Relaxed structures: Pca21 ZrO2(110) on F-43m SiC(110)

1 cell of ZrO2(110) on 3 of SiC(110), with [001] along [1-1-2]; the film is strained by +4.8% and +3.1% in the plane and −2.2% along its normal. The learned potential PET-MAD placed the film on the substrate, for up to three pairs of terminations. DFT then relaxed up to 6 Å on each side of the interface, with the rest of the substrate held and the rest of the film rigid, and the same atoms of each slab alone.

The interface (36 C, 40 O, 36 Si and 20 Zr atoms), relaxed in r2SCAN+rVV10:
132
Lattice="3.0762 4.3503 0 -6.1523 4.3503 0 0 0 50.4" pbc="T T F"
C -0.002 1.129 7.642
C -3.079 5.479 7.642
C -0.002 5.479 7.642
Si -1.542 1.952 7.88
Si -4.618 6.303 7.88
Si -1.542 6.303 7.88
Si -0.001 0.003 9.111
C -4.616 3.291 9.149
C -1.54 3.291 9.149
C 1.536 3.291 9.149
Si -3.077 4.353 9.111
Si -0.001 4.353 9.111
C -0.002 1.084 10.693
Si -1.539 2.173 10.72
Si 1.537 2.173 10.72
C -3.078 5.435 10.693
C -0.002 5.435 10.693
Si -1.539 6.523 10.72
Si -0.001 0.002 12.234
C -4.616 3.267 12.238
C -1.54 3.267 12.238
C 1.536 3.267 12.238
Si -3.077 4.353 12.234
Si -0.001 4.353 12.234
C 0 1.088 13.773
Si -1.538 2.175 13.773
Si 1.538 2.175 13.773
C -3.076 5.438 13.773
C 0 5.438 13.773
Si -1.538 6.525 13.773
Si 0 0 15.311
C -4.614 3.263 15.311
C -1.538 3.263 15.311
C 1.538 3.263 15.311
Si -3.076 4.35 15.311
Si 0 4.35 15.311
C 0 1.088 16.849
Si -1.538 2.175 16.849
Si 1.538 2.175 16.849
C -3.076 5.438 16.849
C 0 5.438 16.849
Si -1.538 6.525 16.849
Si 0 0 18.387
C -4.614 3.263 18.387
C -1.538 3.263 18.387
C 1.538 3.263 18.387
Si -3.076 4.35 18.387
Si 0 4.35 18.387
C -0.004 1.083 19.946
Si -1.534 2.18 19.941
Si 1.53 2.179 19.934
C -3.079 5.444 19.904
C 0.003 5.441 19.935
Si -1.539 6.525 19.915
Si -3.087 4.34 21.405
C -1.542 7.599 21.445
C -1.531 3.272 21.487
C 1.527 3.255 21.478
Si 3.066 4.344 21.499
Si 0.014 4.358 21.481
C -3.1 5.482 22.934
Si 1.505 2.177 23.043
C 0.037 5.455 23.035
Si -1.52 6.489 22.998
C -0.018 1.078 23.09
Si -1.524 2.2 23.074
Si -3.143 4.13 24.12
C -1.521 7.571 24.448
Si 0.055 4.339 24.535
C 1.519 3.216 24.579
C -1.556 3.418 24.563
Si -3.045 8.541 24.569
O 0.271 0.481 26.099
O 0.054 4.931 26.136
Zr 1.008 2.321 26.676
Zr -1.975 4.323 26.741
O -3.105 6.133 26.914
O -0.956 2.612 27.289
O -3.417 3.168 27.634
Zr 0.879 5.624 28.111
Zr -2.297 7.781 28.088
O 1.623 3.659 28.215
O 0.717 1.074 28.518
O -1.104 4.996 28.533
O -2.702 6.802 29.834
O -1.934 2.196 29.91
Zr 1.345 2.113 30.201
O -3.873 4.393 30.293
Zr -1.824 4.324 30.352
O 0.317 3.848 30.706
O 0.029 0.777 31.279
Zr -1.836 7.646 31.72
Zr 1.17 5.559 31.841
O -1.187 5.581 31.933
O -2.558 3.279 32.121
O -3.853 6.81 32.098
O -4.872 4.27 33.505
O 0.596 4.322 33.483
O -0.766 2.027 33.669
Zr -1.58 4.238 33.765
Zr 1.392 2.097 33.882
O -2.629 5.918 34.324
O -2.924 2.865 34.851
Zr 1.364 5.384 35.292
Zr -1.783 7.647 35.413
O 2.013 3.319 35.505
O 0.642 1.017 35.693
O -0.653 4.548 35.669
O -1.672 2.007 37.077
O -2.357 6.41 37.054
O -3.719 4.115 37.241
Zr -4.532 6.326 37.337
Zr -1.56 4.184 37.453
O 0.571 3.656 37.896
O 0.286 0.6 38.415
Zr -1.564 7.407 38.795
Zr 1.429 5.411 38.942
O -0.906 5.418 39.04
O -2.289 3.103 39.289
O -3.595 6.615 39.259
O -4.51 4.087 40.578
O 0.899 4.131 40.589
O -0.523 1.863 40.793
Zr -1.301 4.015 41.113
Zr -4.527 6.259 41.075
O -2.336 5.751 41.479
O -2.61 2.775 42.276
Zr 1.604 5.061 42.295
Zr -1.621 7.547 42.306
O -3.791 7.498 42.517
O -0.227 4.468 42.798
O -5.295 5.08 42.791

The strained slab of Pca21 ZrO2(110) alone (40 O and 20 Zr atoms), relaxed in r2SCAN+rVV10:
60
Lattice="3.0762 4.3503 0 -6.1523 4.3503 0 0 0 30.24" pbc="T T F"
O 0.144 4.44 6.928
O -5.17 4.668 6.922
O -1.145 2.304 7.198
Zr 0.907 2.238 7.413
Zr -1.833 4.378 7.398
O -2.899 6.217 7.44
O -3.265 3.107 8.23
Zr 1.006 5.555 8.641
Zr -2.177 7.851 8.595
O 1.688 3.514 8.912
O 0.274 1.26 9.125
O -1.052 4.856 9.129
O -2.701 6.632 10.423
O -2.035 2.21 10.453
O -4.052 4.353 10.676
Zr 1.309 2.195 10.762
Zr -1.963 4.389 10.912
O 0.234 3.867 11.29
O -0.059 0.803 11.815
Zr -1.924 7.672 12.256
Zr 1.082 5.585 12.377
O -1.275 5.607 12.469
O -3.941 6.836 12.634
O -2.646 3.305 12.657
O -4.96 4.295 14.041
O 0.508 4.348 14.019
O -0.854 2.053 14.206
Zr -1.668 4.264 14.301
Zr 1.304 2.122 14.418
O -2.717 5.944 14.86
O -3.012 2.89 15.387
Zr 1.276 5.409 15.828
Zr -1.871 7.672 15.949
O 1.925 3.344 16.041
O 0.554 1.042 16.229
O -0.741 4.573 16.205
O -1.76 2.033 17.613
O -2.445 6.435 17.59
O -3.807 4.141 17.777
Zr -4.62 6.352 17.873
Zr -1.648 4.21 17.989
O 0.483 3.681 18.432
O 0.198 0.626 18.951
Zr -1.651 7.433 19.331
Zr 1.341 5.437 19.478
O -0.994 5.443 19.576
O -2.377 3.129 19.825
O -3.683 6.64 19.795
O -4.598 4.113 21.114
O 0.811 4.156 21.125
O -0.611 1.889 21.329
Zr -1.389 4.041 21.649
Zr -4.615 6.285 21.611
O -2.424 5.777 22.015
O -2.698 2.801 22.812
Zr 1.516 5.087 22.831
Zr -1.709 7.572 22.842
O -3.879 7.524 23.053
O -0.315 4.493 23.334
O -5.383 5.106 23.328

The interface (36 C, 40 O, 36 Si and 20 Zr atoms), relaxed in r2SCAN+rVV10:
132
Lattice="3.0762 4.3503 0 -6.1523 4.3503 0 0 0 50.4" pbc="T T F"
C -0.002 1.129 7.478
C -3.079 5.479 7.478
C -0.002 5.479 7.478
Si -1.542 1.952 7.715
Si -4.618 6.303 7.715
Si -1.542 6.303 7.715
Si -0.001 0.003 8.947
Si -3.077 4.353 8.947
Si -0.001 4.353 8.947
C -4.616 3.291 8.985
C -1.54 3.291 8.985
C 1.536 3.291 8.985
C -0.002 1.084 10.529
C -3.078 5.435 10.529
C -0.002 5.435 10.529
Si -1.539 2.173 10.555
Si 1.537 2.173 10.555
Si -1.539 6.523 10.555
Si -0.001 0.002 12.07
C -4.616 3.267 12.074
C -1.54 3.267 12.074
C 1.536 3.267 12.074
Si -3.077 4.353 12.07
Si -0.001 4.353 12.07
C 0 1.088 13.609
Si -1.538 2.175 13.609
Si 1.538 2.175 13.609
C -3.076 5.438 13.609
C 0 5.438 13.609
Si -1.538 6.525 13.609
Si 0 0 15.147
C -4.614 3.263 15.147
C -1.538 3.263 15.147
C 1.538 3.263 15.147
Si -3.076 4.35 15.147
Si 0 4.35 15.147
C 0 1.088 16.685
Si -1.538 2.175 16.685
Si 1.538 2.175 16.685
C -3.076 5.438 16.685
C 0 5.438 16.685
Si -1.538 6.525 16.685
Si 0 0 18.223
C -4.614 3.263 18.223
C -1.538 3.263 18.223
C 1.538 3.263 18.223
Si -3.076 4.35 18.223
Si 0 4.35 18.223
C -0.005 5.435 19.741
C 0.002 1.1 19.765
Si -1.548 2.174 19.751
Si 1.544 2.184 19.777
C -3.081 5.434 19.789
Si -1.542 6.523 19.759
Si 0.014 0.02 21.304
C -1.553 3.245 21.276
C 1.551 3.281 21.32
Si -3.089 4.338 21.343
Si -0.019 4.336 21.26
C -1.556 7.608 21.294
C 0.041 1.143 22.849
Si -1.556 2.138 22.822
C -0.045 5.442 22.757
Si -1.575 6.504 22.815
Si 1.554 2.243 22.913
C -3.104 5.42 22.971
Si -0.188 4.294 24.183
C -1.54 3.135 24.303
Si -6.083 4.404 24.332
C -1.597 7.583 24.329
C 1.515 3.471 24.389
Si -3.047 4.083 24.427
O -0.351 5.271 25.604
O 0.19 0.624 26.021
O -2.946 4.644 26.054
Zr -2.095 6.471 26.147
Zr 1.291 4.317 26.412
O -3.943 6.958 27.088
O -0.077 3.49 27.805
O -1.035 6.922 27.791
Zr 0.833 1.446 28.04
O -1.488 1.367 28.084
Zr -2.224 3.509 28.196
O -3.288 5.176 28.697
O -2.916 8.448 29.181
Zr 0.908 4.557 29.671
Zr -2.014 6.73 29.714
O 0.956 2.434 29.946
O -1.171 4.5 29.897
O -2.91 2.488 29.983
O 1.892 4.975 31.381
O -2.958 5.797 31.358
O -4.667 3.748 31.545
Zr -2.311 3.718 31.641
Zr 0.831 1.455 31.757
O -0.378 3.288 32.2
O -0.082 6.343 32.727
Zr -2.213 6.874 33.167
Zr 0.97 4.662 33.289
O -4.376 6.798 33.381
O -2.329 4.694 33.545
O 0.063 0.388 33.569
O -0.005 3.709 34.93
O -1.308 7.237 34.952
O -1.715 1.66 35.117
Zr 0.641 1.63 35.213
Zr -2.369 3.718 35.329
O -3.578 5.551 35.772
O 2.87 4.255 36.298
Zr 0.74 4.787 36.739
Zr -2.23 6.925 36.861
O -1.424 4.711 36.952
O 0.624 2.606 37.117
O -3.137 2.651 37.14
O 1.58 5.238 38.542
O -3.172 5.915 38.459
O -4.974 3.895 38.662
Zr 0.465 1.557 38.821
Zr -2.536 3.882 38.775
O -0.646 3.531 39.402
O -0.325 6.669 40.101
Zr -2.606 6.986 40.269
O 1.451 2.514 40.421
Zr 0.703 4.865 40.647
O -0.247 0.464 40.724
O -2.685 4.845 40.663
Zr 0.353 1.896 42.147
Zr -3.233 3.589 42.107
O -1.895 7.088 42.107
O -1.798 2.064 42.236
O 0.259 3.881 42.297
O -4.325 5.207 42.94

The strained slab of Pca21 ZrO2(110) alone (40 O and 20 Zr atoms), relaxed in r2SCAN+rVV10:
60
Lattice="3.0762 4.3503 0 -6.1523 4.3503 0 0 0 30.72" pbc="T T F"
O -0.217 5.555 6.677
O 0.079 0.714 7.337
O -4.025 6.875 7.382
O -2.327 4.12 7.51
Zr 1.251 4.496 7.457
Zr -2.106 6.044 7.49
O 0.107 3.46 8.888
Zr 0.865 1.463 8.975
O -1.106 6.969 8.95
O -1.613 1.387 9.19
Zr -2.193 3.404 9.335
O -3.245 5.451 9.512
O -3.026 8.452 10.204
Zr 0.878 4.503 10.789
Zr -2.07 6.788 10.833
O -1.245 4.491 10.95
O 0.913 2.419 11.072
O -3.012 2.506 11.155
O 1.829 4.991 12.492
O -3.021 5.814 12.47
O -4.73 3.764 12.656
Zr -2.374 3.735 12.752
Zr 0.768 1.472 12.869
O -0.441 3.305 13.311
O -0.145 6.36 13.838
Zr -2.276 6.891 14.279
Zr 0.907 4.679 14.4
O 1.713 2.465 14.492
O 0 0.405 14.68
O -2.392 4.711 14.656
O -0.068 3.726 16.041
O -1.371 7.254 16.064
O -1.778 1.677 16.228
Zr 0.578 1.647 16.324
Zr -2.432 3.735 16.44
O -3.641 5.568 16.883
O 2.807 4.272 17.409
Zr 0.677 4.803 17.85
Zr -2.293 6.941 17.972
O -1.486 4.727 18.064
O 0.561 2.623 18.228
O -3.2 2.668 18.252
O -3.235 5.932 19.571
O 1.517 5.255 19.653
O -5.036 3.912 19.773
Zr 0.402 1.574 19.932
Zr -2.599 3.898 19.886
O -0.709 3.548 20.513
O -0.387 6.686 21.213
Zr -2.669 7.003 21.381
O 1.388 2.531 21.532
O -0.31 0.481 21.835
O -2.748 4.862 21.774
Zr 0.64 4.882 21.758
Zr -3.296 3.605 23.218
O -1.958 7.104 23.218
Zr 0.29 1.913 23.258
O -1.861 2.081 23.348
O 0.196 3.897 23.409
O -4.387 5.223 24.052
